Relaxed structures from a DFT study of a vacancy of O at the 180° domain wall on (11-20) in R3c LiNbO3

They can include metastable forms and reference structures, such as a clean host or a free molecule. Learned potentials proposed many of the starting structures, and made any amorphous part.

The defect with the wall at one place (Li44Nb44O131, charge +2), relaxed in r2SCAN+rVV10:
219
Lattice="9.2254 2.9541 0 -9.2254 5.9081 0 4.6119 1.4767 28.1051" pbc="T T T"
O -1.558 2.266 0.295
O 3.055 4.901 0.342
O -6.169 5.218 0.294
O -1.558 7.856 0.343
O 3.146 2.049 0.631
O -1.467 5.004 0.631
Nb 4.097 3.544 1.246
Nb -0.515 6.498 1.247
Nb -2.813 3.522 1.302
Li 0.183 3.572 1.321
Li 7.063 3.588 1.298
Nb -7.429 6.48 1.304
Li -4.429 6.527 1.32
Li 2.449 6.543 1.298
O 5.475 4.985 1.955
O 0.863 7.939 1.955
O 5.445 2.274 2.214
O 0.832 5.229 2.214
O 0.866 1.93 2.267
O -3.746 4.884 2.268
O -1.431 3.407 2.83
O -6.044 6.361 2.829
O 3.183 3.772 2.932
O -1.43 6.725 2.933
O 7.773 3.517 3.176
O 3.158 6.473 3.176
Nb 6.378 2.045 3.831
Nb -0.54 2.054 3.828
Li 2.487 2.096 3.817
Nb -5.149 5.008 3.822
Li -2.125 5.048 3.815
Nb 1.766 5 3.83
Li 4.76 4.988 3.828
Li 0.146 7.943 3.827
O 0.88 3.491 4.502
O -3.733 6.446 4.505
O 0.861 0.773 4.744
O -3.755 3.727 4.741
O 0.885 6.348 4.85
O 5.499 3.394 4.851
O 3.189 4.893 5.413
O -1.424 7.848 5.414
O -1.424 2.28 5.485
O -6.037 5.233 5.485
O 3.174 2.028 5.736
O -1.443 4.985 5.733
Nb 1.763 0.574 6.375
Nb -2.863 3.54 6.379
Li 0.155 3.543 6.367
Nb 4.071 3.548 6.369
Li 7.07 3.559 6.375
Li -4.457 6.491 6.383
Nb -0.544 6.503 6.369
Li 2.465 6.509 6.376
O 5.501 4.976 7.064
O 0.888 7.929 7.064
O 5.482 2.249 7.314
O 0.869 5.199 7.305
O 0.88 1.922 7.397
O -3.737 4.872 7.404
O -1.429 3.419 7.963
O 3.196 3.744 8.048
O -6.044 6.361 7.974
O -1.419 6.701 8.049
O 7.795 3.515 8.298
O 3.181 6.46 8.302
Nb -0.531 2.083 8.9
Li 2.479 2.077 8.93
Nb -5.16 5.029 8.941
Li -2.152 5.031 8.937
Nb 1.771 4.994 8.921
Li 4.779 5.006 8.95
Nb -2.842 7.944 8.93
Li 0.165 7.96 8.952
O 0.889 3.49 9.62
O -3.727 6.446 9.625
O 10.092 3.738 9.9
O 5.478 6.694 9.909
O 5.532 3.391 9.98
O 0.895 6.338 9.963
O 3.208 4.864 10.51
O -1.395 7.838 10.507
O 7.794 5.258 10.595
O 3.19 8.173 10.624
O 3.187 2.017 10.836
O -1.456 5.002 10.85
Li 7.127 3.581 11.316
Li 2.407 6.472 11.371
Li 0.188 3.526 11.499
Nb 4.086 3.526 11.48
Nb 11.02 3.534 11.497
Li -4.396 6.499 11.544
Nb -0.529 6.487 11.481
Nb 6.413 6.452 11.504
O 5.486 4.987 12.213
O 0.887 7.94 12.179
O 0.819 5.195 12.446
O 5.454 2.209 12.473
O 0.937 1.933 12.565
O -3.677 4.915 12.599
O -1.38 3.402 13.056
O 3.129 3.753 13.118
O -5.959 6.372 13.11
O -1.506 6.729 13.139
O 7.806 3.61 13.235
O 3.078 6.41 13.217
Nb 6.668 2.365 13.926
Li -1.965 5.011 13.945
Nb 4.038 7.78 13.903
Li 2.699 2.076 13.979
Li 0.414 7.998 14.032
Nb 1.788 5.011 14.084
Li 4.739 4.952 14.077
Nb 8.851 5.138 14.125
O 0.811 3.546 14.831
O 5.321 3.299 14.982
O 9.886 3.714 15.034
O 0.743 6.362 14.986
O 5.283 6.769 15.012
O 3.117 4.896 15.548
O 7.608 5.179 15.618
O -1.713 7.731 15.599
O 3.08 8.178 15.591
O 2.931 2.126 15.936
O -1.707 5.095 15.899
Li 8.257 3.545 16.627
Nb 4.3 3.573 16.641
Nb -0.326 6.513 16.648
Li 3.661 6.529 16.612
Nb 6.605 6.55 16.617
Nb 2.023 9.471 16.582
Li 1.334 3.525 16.752
Li -3.176 6.541 16.839
O 5.259 5.088 17.235
O 0.608 8.036 17.225
O 9.866 4.826 17.525
O 5.258 7.807 17.524
O 5.223 2.231 17.585
O 0.596 5.176 17.563
O 2.906 3.745 18.114
O -1.694 6.694 18.149
O 7.55 6.344 18.222
O 2.913 9.272 18.231
O 7.536 3.631 18.487
O 2.925 6.579 18.472
Li 3.61 2.105 19.16
Nb 6.632 2.16 19.209
Li -0.991 5.061 19.18
Nb 2.025 5.102 19.192
Li 5.95 5.065 19.178
Nb 8.968 5.051 19.181
Li 1.327 8.024 19.165
Nb 4.336 8.013 19.197
O 0.634 3.619 19.81
O -3.986 6.573 19.816
O 0.611 6.329 20.045
O 5.223 3.379 20.053
O 5.227 6.67 20.147
O 9.842 3.713 20.154
O 7.536 5.202 20.713
O 2.924 8.148 20.719
O 2.947 4.876 20.783
O -1.669 7.833 20.8
O 2.92 2.145 21.044
O -1.694 5.104 21.048
Li 1.344 3.556 21.737
Li 8.277 3.594 21.732
Li -3.262 6.507 21.742
Nb -0.262 6.523 21.749
Li 3.664 6.541 21.733
Nb 6.665 6.539 21.733
Nb 2.049 9.496 21.737
Nb 4.345 3.568 21.758
O 5.249 5.087 22.375
O 0.64 8.039 22.377
O 9.848 4.839 22.627
O 5.233 7.794 22.627
O 5.24 2.224 22.689
O 0.628 5.178 22.687
O 2.927 3.728 23.25
O -1.681 6.68 23.255
O 7.564 6.347 23.367
O 2.952 9.303 23.368
O 7.546 3.626 23.602
O 2.934 6.581 23.603
Li 3.662 2.13 24.287
Li 5.941 5.026 24.299
Li -0.951 5.084 24.284
Nb 2.044 5.084 24.289
Nb 8.962 5.064 24.292
Nb -2.563 8.033 24.286
Li 1.327 7.98 24.3
Nb 4.351 8.019 24.29
O 0.659 3.599 24.932
O -3.954 6.555 24.932
O 5.246 3.343 25.173
O 0.634 6.295 25.173
O 9.858 3.711 25.281
O 5.246 6.665 25.28
O 7.56 5.186 25.838
O 2.947 8.14 25.839
O 2.99 4.842 25.891
O -1.622 7.797 25.893
O 12.181 5.086 26.153
O 7.569 8.04 26.152
Li 1.367 3.524 26.813
Li 8.25 3.548 26.791
Li -3.248 6.479 26.813
Li 3.637 6.502 26.791
Nb 6.63 6.551 26.811
Nb 2.019 9.504 26.812
Nb 4.333 3.569 26.869
Nb -0.283 6.522 26.874
O 5.286 5.064 27.477
O 0.674 8.017 27.477
O 5.38 2.213 27.764
O 9.99 4.848 27.812
O 0.768 5.166 27.764
O 5.378 7.802 27.811

The defect with the wall at one place (Li44Nb44O131, charge +2), relaxed in r2SCAN+rVV10:
219
Lattice="9.2254 2.9541 0 -9.2254 5.9081 0 4.6119 1.4767 28.1051" pbc="T T T"
O -1.553 2.254 0.293
O 3.071 4.889 0.337
O -6.165 5.206 0.292
O -1.542 7.843 0.338
O 3.158 2.04 0.629
O -1.454 4.995 0.629
Nb -2.806 3.517 1.308
Nb 4.105 3.529 1.263
Li 0.193 3.565 1.325
Li 7.077 3.578 1.305
Nb -7.421 6.474 1.309
Li -4.419 6.519 1.325
Nb -0.51 6.484 1.265
Li 2.462 6.532 1.305
O 5.481 4.976 1.953
O 0.869 7.93 1.952
O 5.461 2.269 2.209
O 0.848 5.224 2.208
O 0.878 1.925 2.263
O -3.735 4.879 2.263
O -1.42 3.396 2.825
O -6.033 6.35 2.824
O 3.189 3.757 2.93
O -1.423 6.709 2.931
O 7.786 3.504 3.174
O 3.172 6.46 3.174
Nb -0.53 2.043 3.833
Nb 6.383 2.047 3.842
Li 2.491 2.081 3.822
Nb -5.14 4.997 3.829
Li -2.123 5.034 3.821
Nb 1.771 5 3.84
Li 4.769 4.992 3.832
Li 0.156 7.946 3.832
O 0.885 3.489 4.5
O -3.728 6.443 4.502
O 0.875 0.771 4.736
O -3.739 3.725 4.733
O 5.502 3.392 4.844
O 0.888 6.345 4.844
O 3.192 4.888 5.41
O -1.42 7.842 5.412
O -1.419 2.267 5.478
O -6.031 5.222 5.48
O 3.184 2.023 5.73
O -1.431 4.98 5.729
Nb 1.767 0.577 6.382
Nb -2.854 3.538 6.385
Li 0.157 3.54 6.377
Nb 4.071 3.544 6.378
Li 7.08 3.555 6.383
Li -4.457 6.487 6.384
Nb -0.541 6.497 6.378
Li 2.47 6.505 6.384
O 5.506 4.969 7.057
O 0.893 7.924 7.058
O 5.486 2.246 7.308
O 0.875 5.202 7.308
O 0.888 1.92 7.385
O -3.729 4.871 7.389
O -1.418 3.41 7.947
O 3.202 3.739 8.05
O -6.035 6.356 7.961
O -1.411 6.696 8.053
O 7.801 3.501 8.299
O 3.187 6.448 8.298
Nb -0.532 2.075 8.914
Li 2.483 2.069 8.935
Nb -5.158 5.022 8.942
Li -2.139 5.021 8.936
Nb 1.773 4.999 8.931
Li 4.791 5.005 8.948
Nb -2.844 7.944 8.929
Li 0.176 7.961 8.948
O 0.9 3.483 9.608
O -3.721 6.439 9.617
O 10.102 3.724 9.88
O 5.492 6.683 9.879
O 5.532 3.386 9.974
O 0.894 6.331 9.975
O 3.205 4.863 10.526
O -1.404 7.833 10.529
O 7.807 5.261 10.578
O 3.193 8.159 10.604
O 3.206 2.012 10.832
O -1.431 4.996 10.846
Li 7.115 3.615 11.304
Li 2.43 6.485 11.404
Li 0.17 3.511 11.484
Nb 4.084 3.525 11.489
Nb 11.009 3.538 11.499
Li -4.423 6.489 11.538
Nb -0.534 6.496 11.494
Nb 6.389 6.492 11.504
O 5.516 4.978 12.198
O 0.896 7.922 12.193
O 0.963 1.944 12.511
O 5.487 2.204 12.46
O -3.684 4.913 12.545
O 0.848 5.177 12.456
O -1.354 3.396 13.037
O -5.933 6.351 13.068
O 7.853 3.595 13.204
O 3.187 3.717 13.156
O -1.493 6.671 13.174
O 3.129 6.392 13.27
Nb 6.693 2.357 13.886
Li 2.589 1.993 14.012
Li -2.058 4.917 14.01
Nb 4.017 7.813 13.972
Li 4.805 4.948 14.087
Nb 1.789 4.984 14.06
Nb 8.813 5.138 14.128
Li 0.422 7.957 14.093
O 0.863 3.507 14.826
O 10.08 3.741 14.938
O 5.509 6.913 14.943
O 5.512 3.321 15.027
O 0.917 6.339 15.054
O 3.244 4.914 15.559
O 7.706 5.213 15.616
O -1.49 7.809 15.558
O 3.196 8.222 15.62
O 3.163 2.025 15.901
O -1.45 4.996 15.897
Nb 4.104 3.512 16.59
Li 7.055 3.566 16.58
Nb -0.513 6.465 16.622
Li 2.528 6.546 16.55
Li 0.116 3.615 16.697
Nb 10.989 3.585 16.658
Nb 6.393 6.566 16.7
Li -4.665 6.54 16.83
O 5.448 5.023 17.194
O 0.825 7.967 17.215
O 9.931 4.898 17.537
O 5.323 2.285 17.57
O 0.701 5.247 17.578
O 5.318 7.864 17.566
O 7.684 6.376 18.136
O 3.059 9.305 18.149
O 3.032 3.731 18.178
O -1.579 6.686 18.198
O 7.543 3.622 18.503
O 2.939 6.569 18.5
Li 3.624 2.099 19.196
Nb 6.602 2.136 19.177
Li 5.884 5.015 19.216
Li -0.959 5.05 19.201
Nb 2.005 5.082 19.168
Nb 8.901 5.056 19.24
Li 1.279 7.972 19.211
Nb 4.268 8.019 19.27
O 0.639 3.608 19.818
O -3.979 6.567 19.83
O 5.238 3.363 20.081
O 9.847 3.705 20.128
O 0.633 6.315 20.082
O 5.229 6.653 20.137
O 7.528 5.214 20.694
O 2.906 8.158 20.713
O 2.933 4.856 20.794
O -1.679 7.813 20.796
O 2.92 2.139 21.047
O -1.689 5.095 21.046
Li 1.341 3.596 21.74
Li 8.225 3.573 21.737
Li -3.264 6.546 21.745
Li 3.616 6.519 21.743
Nb 4.332 3.583 21.763
Nb 11.234 3.632 21.77
Nb -0.276 6.54 21.753
Nb 6.629 6.578 21.753
O 5.246 5.091 22.384
O 0.631 8.049 22.386
O 9.835 4.844 22.615
O 5.226 7.798 22.618
O 5.224 2.232 22.706
O 0.611 5.189 22.705
O 2.913 3.72 23.26
O -1.699 6.674 23.26
O 7.561 6.344 23.355
O 2.95 9.303 23.362
O 7.543 3.623 23.601
O 2.931 6.578 23.603
Li 3.671 2.135 24.285
Li 5.938 5.017 24.304
Li -0.945 5.088 24.278
Nb 2.037 5.082 24.291
Nb 8.946 5.059 24.318
Nb -2.571 8.032 24.29
Li 1.324 7.971 24.308
Nb 4.341 8.011 24.312
O 0.654 3.592 24.935
O -3.958 6.547 24.936
O 5.247 3.341 25.176
O 0.635 6.294 25.176
O 9.865 3.706 25.271
O 5.253 6.659 25.271
O 7.563 5.179 25.828
O 2.951 8.133 25.83
O 2.987 4.837 25.893
O -1.624 7.791 25.894
O 12.189 5.078 26.149
O 7.577 8.031 26.146
Li 1.376 3.524 26.816
Li 8.243 3.538 26.795
Nb 11.246 3.601 26.825
Li -3.238 6.48 26.816
Li 3.629 6.492 26.794
Nb 6.631 6.559 26.828
Nb 4.336 3.563 26.876
Nb -0.279 6.516 26.879
O 5.293 5.059 27.474
O 0.681 8.012 27.474
O 5.388 2.209 27.766
O 10.003 4.837 27.803
O 0.776 5.162 27.766
O 5.392 7.792 27.802
